Relaxed structures: W3GaC2

In W3GaC2, every W atom was replaced by Ti, Nb or Ta. Each began in the structure of W3GaC2, and the atoms and the lattice relaxed within its symmetry.

Ti3GaC2 (P63/mmc), relaxed in PBEsol (VASP):
{"group": "P6_3/mmc", "cell": {"a": 3.057, "c": 18.136}, "sites": [["C", "4f", "1/3", "2/3", 0.5706], ["Ga", "2b", 0, 0, 0.25], ["Ti", "2a", 0, 0, 0], ["Ti", "4f", "1/3", "2/3", 0.1294]]}

Nb3GaC2 (P63/mmc), relaxed in r2SCAN (VASP):
{"group": "P6_3/mmc", "cell": {"a": 3.126, "c": 18.921}, "sites": [["C", "4f", "1/3", "2/3", 0.5698], ["Ga", "2b", 0, 0, 0.25], ["Nb", "2a", 0, 0, 0], ["Nb", "4f", "1/3", "2/3", 0.1346]]}

Nb3GaC2 (P63/mmc), relaxed in PBEsol (VASP):
{"group": "P6_3/mmc", "cell": {"a": 3.104, "c": 18.814}, "sites": [["C", "4f", "1/3", "2/3", 0.5699], ["Ga", "2b", 0, 0, 0.25], ["Nb", "2a", 0, 0, 0], ["Nb", "4f", "1/3", "2/3", 0.1343]]}

Ta3GaC2 (P63/mmc), relaxed in PBEsol (VASP):
{"group": "P6_3/mmc", "cell": {"a": 3.081, "c": 18.92}, "sites": [["C", "4f", "1/3", "2/3", 0.5691], ["Ga", "2b", 0, 0, 0.25], ["Ta", "2a", 0, 0, 0], ["Ta", "4f", "1/3", "2/3", 0.1353]]}

Nb3GaC2 (P63/mmc), held on the lattice of W3GaC2, relaxed in r2SCAN (VASP):
{"group": "P6_3/mmc", "cell": {"a": 3.065, "c": 18.274}, "sites": [["C", "4f", "1/3", "2/3", 0.5707], ["Ga", "2b", 0, 0, 0.25], ["Nb", "2a", 0, 0, 0], ["Nb", "4f", "1/3", "2/3", 0.1371]]}

Nb3GaC2 (P63/mmc), held on the lattice of W3GaC2, relaxed in PBEsol (VASP):
{"group": "P6_3/mmc", "cell": {"a": 3.051, "c": 18.212}, "sites": [["C", "4f", "1/3", "2/3", 0.5707], ["Ga", "2b", 0, 0, 0.25], ["Nb", "2a", 0, 0, 0], ["Nb", "4f", "1/3", "2/3", 0.1367]]}
